Relaxed structures from a DFT study of interstitial H in amorphous In-Ga oxide (In:Ga = 2:1)

They can include metastable forms and reference structures, such as a clean host or a free molecule. Learned potentials proposed many of the starting structures, and made any amorphous part.

A periodic cell (Ga24HIn48O108, charge -1), relaxed in r2SCAN:
181
Lattice="13.2524 0 0 0 13.2524 0 0 0 13.2524" pbc="T T T"
O 13.13 0.888 0.151
O 6.598 10.928 0.186
O 10.501 2.171 0.569
Ga 12.277 2.67 0.606
Ga 0.53 5.242 0.567
O 1.798 3.93 0.72
O 12.003 4.581 0.667
Ga 10.182 4.961 0.684
O 11.67 11.427 0.681
In 4.049 0.179 0.778
O 4.857 9.016 0.804
O 9.458 9.568 0.866
O 1.004 10.112 0.939
Ga 3.751 7.506 0.973
O 3.201 11.583 1.004
O 7.39 6.854 1.207
O 8.38 12.758 1.258
Ga 12.387 12.949 1.332
O 2.725 1.635 1.428
O 4.495 5.925 1.485
In 3.638 3.838 1.645
In 9.259 7.727 1.816
O 7.55 2.516 1.928
In 0.699 8.276 1.934
In 9.871 11.31 1.907
O 0.896 6.228 2.041
In 9.311 1.231 2.085
Ga 1.702 11.342 2.081
In 6.552 11.435 2.225
O 12.851 2.392 2.35
O 9.656 5.372 2.386
Ga 6.017 6.54 2.397
O 2.865 8.33 2.405
O 5.339 13.199 2.39
O 11.418 7.786 2.551
O 0.52 12.726 2.589
O 11.029 13.235 2.576
In 1.403 1.489 3.077
O 4.779 3.105 3.156
O 8.179 10.66 3.244
In 6.224 1.591 3.448
Ga 4.187 9.179 3.421
In 8.25 4.259 3.496
O 5.713 8.016 3.459
O 5.192 10.707 3.644
O 2.582 10.995 3.6
O 10.003 2.656 3.676
O 6.398 5.256 3.659
O 0.274 9.406 3.684
O 10.925 10.78 3.735
Ga 11.848 2.898 3.838
Ga 11.722 9.138 3.788
O 1.967 3.308 3.936
In 1.101 5.15 3.937
O 8.934 7.658 3.867
O 8.567 0.334 4.007
In 10.81 6.232 4.039
O 12.256 4.678 4.08
O 3.395 5.642 4.328
In 4.016 12.428 4.279
Ga 4.833 4.475 4.43
In 12.061 12.622 4.409
O 2.601 0.73 4.599
O 7.406 2.802 4.762
In 7.295 8.362 4.841
O 5.704 0.197 4.902
O 12.502 1.46 4.888
In 8.969 11.623 4.887
Ga 8.921 1.814 5.05
O 9.433 5.065 5.136
O 0.897 6.853 5.07
O 3.489 8.886 5.188
In 1.573 10.229 5.242
O 11.393 8.006 5.276
O 0.125 11.669 5.713
In 2.842 6.982 5.817
In 2.667 2.462 5.893
O 4.509 3.521 5.943
O 10.651 12.252 5.995
O 8.881 9.82 6.135
O 7.028 6.593 6.207
O 3.19 11.526 6.174
O 6.364 9.426 6.311
O 0.678 3.586 6.472
Ga 8.674 5.846 6.56
Ga 10.269 8.765 6.592
O 9.635 1.684 6.68
In 13.101 7.642 6.711
O 8.06 12.309 6.711
In 4.453 9.953 6.775
In 6.131 0.193 6.851
In 12.708 1.878 6.976
O 1.412 9 6.968
O 4.162 1.129 7.29
Ga 7.441 10.607 7.336
O 4.139 6.662 7.418
O 9.43 7.352 7.385
Ga 9.836 13.218 7.403
O 1.493 1.328 7.522
O 12.075 5.98 7.487
O 11.798 9.191 7.569
In 12.515 11.638 7.588
Ga 0.267 4.853 7.713
O 1.569 6.165 7.677
Ga 5.935 6.485 7.674
O 5.675 11.587 7.656
In 2.75 12.868 7.698
O 6.921 1.789 7.816
In 5.148 2.981 7.901
O 11.753 0.298 7.978
O 9.199 4.857 8.077
In 10.358 3.007 8.252
O 6.224 4.76 8.287
O 3.185 3.837 8.359
O 1.187 11.56 8.618
Ga 3.066 5.712 8.676
O 3.951 9.706 8.767
In 10.557 6.328 8.926
In 1.821 9.522 9.013
O 9.128 0.001 9.104
O 6.215 7.545 9.136
O 7.45 10.161 9.112
O 11.115 11.118 9.068
In 1.825 2.563 9.297
O 0.341 4.062 9.413
Ga 11.548 9.419 9.523
In 7.494 1.181 9.739
In 7.689 4.558 9.694
In 5.396 11.07 9.693
O 3.575 12.597 9.678
O 8.869 2.841 9.823
O 10.184 8.215 9.824
In 8.032 8.293 9.827
O 2.487 7.716 9.872
O 13.238 8.92 10.031
O 5.539 2.394 10.065
O 3.99 5.725 10.269
O 0.892 1.035 10.364
O 8.621 6.255 10.51
O 11.984 6.28 10.494
In 4.542 7.794 10.468
In 10.527 12.474 10.467
O 6.304 12.786 10.556
In 1.645 12.343 10.677
In 4.501 0.803 10.96
O 11.016 1.142 11.041
Ga 12.803 4.566 11.023
O 3.003 2.716 11.058
O 10.948 4.095 11.144
H 10.414 4.9 11.148
In 4.626 4.051 11.216
O 12.755 12.22 11.343
In 1.109 7.567 11.409
O 4.889 9.84 11.381
Ga 12.729 0.92 11.524
O 1.748 10.407 11.454
O 6.67 4.44 11.577
O 11.044 9.713 11.647
O 7.954 8.956 11.847
O 9.132 11.792 11.848
In 9.71 2.538 11.86
In 11.208 7.605 11.912
O 7.955 1.451 11.97
O 0.745 5.603 12.036
O 13.144 2.923 12.096
O 5.888 7.391 12.064
O 2.834 0.24 12.214
Ga 9.328 10.064 12.357
In 7.612 6.181 12.45
In 12.915 10.4 12.516
In 7.349 12.709 12.554
In 1.882 2.152 12.736
Ga 6.19 9.193 12.7
O 2.729 7.904 12.756
O 5.629 0.792 12.861
O 12.982 8.172 12.942
In 3.231 10.016 12.886
O 8.772 4.209 13.024
In 6.79 2.79 13.187
O 4.79 3.408 13.228
O 9.891 6.705 13.206

A periodic cell (Ga24HIn48O108, charge -1), relaxed in HSE06:
181
Lattice="13.2524 0 0 0 13.2524 0 0 0 13.2524" pbc="T T T"
O 13.114 0.895 0.162
O 6.586 10.943 0.188
O 10.494 2.158 0.565
Ga 12.264 2.673 0.614
Ga 0.518 5.251 0.598
O 1.827 3.972 0.728
O 11.987 4.581 0.673
Ga 10.162 4.966 0.673
O 4.84 9.016 0.731
O 11.618 11.493 0.661
In 4.042 0.182 0.765
O 9.44 9.585 0.859
Ga 3.772 7.527 1.028
O 0.905 10.184 1.014
O 3.178 11.593 0.981
O 7.382 6.853 1.179
O 8.393 12.763 1.241
O 2.732 1.656 1.401
Ga 12.372 12.975 1.359
O 4.526 5.942 1.479
In 3.692 3.875 1.573
In 9.235 7.745 1.803
O 7.532 2.498 1.906
In 0.867 8.3 1.88
In 9.874 11.314 1.914
In 9.302 1.227 2.083
O 0.855 6.248 2.073
Ga 1.703 11.394 2.09
In 6.557 11.46 2.219
O 12.857 2.404 2.355
O 9.624 5.337 2.375
Ga 6.05 6.534 2.408
O 5.335 13.206 2.367
O 11.321 7.763 2.549
O 2.947 8.324 2.498
O 0.523 12.774 2.591
O 11.024 13.246 2.607
In 1.429 1.525 3.057
O 4.74 3.109 3.127
O 8.187 10.699 3.224
In 6.2 1.603 3.421
In 8.246 4.252 3.508
O 5.754 8.016 3.462
Ga 4.243 9.172 3.494
O 5.184 10.732 3.629
O 2.557 11.029 3.616
O 9.998 2.645 3.669
O 6.384 5.229 3.652
Ga 11.755 9.11 3.738
O 0.316 9.287 3.697
O 10.97 10.76 3.701
Ga 11.843 2.894 3.841
O 8.878 7.615 3.842
In 1.08 5.15 3.941
O 8.555 0.329 3.996
O 1.893 3.298 4.026
In 10.789 6.225 3.998
O 12.241 4.678 4.08
O 3.386 5.638 4.333
In 4 12.437 4.288
Ga 4.803 4.457 4.418
In 12.045 12.631 4.427
O 2.611 0.747 4.574
O 7.401 2.785 4.733
O 5.69 0.209 4.875
O 12.467 1.47 4.915
In 7.308 8.328 4.875
In 8.951 11.625 4.879
Ga 8.918 1.8 5.033
O 9.446 5.056 5.123
O 0.915 6.777 5.164
O 11.396 8.002 5.25
O 3.505 8.878 5.23
In 1.564 10.221 5.235
O 0.095 11.631 5.709
In 2.855 6.97 5.829
In 2.659 2.441 5.912
O 4.502 3.498 5.933
O 10.617 12.255 5.962
O 8.873 9.804 6.114
O 7.072 6.568 6.211
O 3.181 11.525 6.181
O 6.354 9.437 6.282
O 0.697 3.583 6.573
Ga 8.726 5.838 6.557
Ga 10.279 8.773 6.558
O 9.606 1.684 6.674
In 13.076 7.672 6.688
O 8.04 12.283 6.693
In 6.134 0.161 6.813
In 4.458 9.971 6.777
In 12.711 1.897 6.984
O 1.4 8.999 6.969
O 4.174 1.091 7.262
Ga 7.437 10.591 7.321
O 4.184 6.579 7.376
O 9.478 7.342 7.352
Ga 9.857 13.225 7.383
O 1.498 1.302 7.539
O 12.127 6.023 7.542
O 11.787 9.21 7.549
In 12.557 11.641 7.606
Ga 5.973 6.428 7.656
O 5.666 11.584 7.655
In 2.766 12.859 7.715
O 6.915 1.729 7.813
Ga 0.304 4.891 7.769
O 1.64 6.162 7.773
O 11.769 0.284 7.925
In 5.179 2.925 7.871
O 9.232 4.871 8.091
In 10.362 3.002 8.245
O 3.221 3.727 8.348
O 6.242 4.712 8.292
Ga 3.155 5.568 8.604
O 1.212 11.541 8.637
O 3.965 9.682 8.747
In 10.572 6.352 8.925
In 1.825 9.497 9.009
O 6.251 7.531 9.079
O 7.427 10.143 9.091
O 11.17 11.131 9.081
O 9.147 13.242 9.082
In 1.798 2.545 9.31
O 0.362 4.074 9.457
Ga 11.558 9.418 9.512
In 7.51 1.159 9.726
In 7.718 4.558 9.693
In 5.395 11.079 9.683
O 3.572 12.592 9.691
O 8.867 2.831 9.807
O 10.175 8.233 9.798
In 8.035 8.303 9.831
O 13.241 8.881 9.991
O 5.529 2.37 10.052
O 2.539 7.871 10.088
O 3.999 5.723 10.216
O 0.887 1.026 10.389
In 4.598 7.802 10.373
O 8.591 6.277 10.506
O 11.913 6.263 10.536
In 10.523 12.469 10.462
O 6.309 12.784 10.547
In 1.644 12.34 10.696
In 4.513 0.793 10.96
O 11.02 1.125 11.047
O 2.987 2.751 11.055
O 10.964 4.057 11.14
Ga 12.805 4.575 11.054
H 10.456 4.874 11.146
In 4.641 4.041 11.162
O 4.875 9.86 11.36
O 12.754 12.217 11.352
Ga 12.725 0.898 11.549
O 6.673 4.445 11.544
In 1.084 7.621 11.479
O 1.707 10.442 11.528
O 11.021 9.722 11.636
O 7.941 8.993 11.828
O 9.112 11.801 11.818
In 9.716 2.52 11.854
In 11.182 7.623 11.923
O 7.954 1.452 11.951
O 5.891 7.414 12.001
O 13.165 2.937 12.13
O 0.698 5.655 12.073
O 2.845 0.274 12.203
In 7.59 6.18 12.431
Ga 9.318 10.087 12.356
In 12.872 10.431 12.558
In 7.347 12.715 12.554
In 1.886 2.182 12.73
Ga 6.183 9.218 12.657
O 5.626 0.786 12.852
O 12.922 8.236 12.934
In 3.226 10.016 12.875
O 8.771 4.198 12.997
O 2.47 7.968 13.076
In 6.81 2.788 13.163
O 4.83 3.433 13.181
O 9.87 6.708 13.202
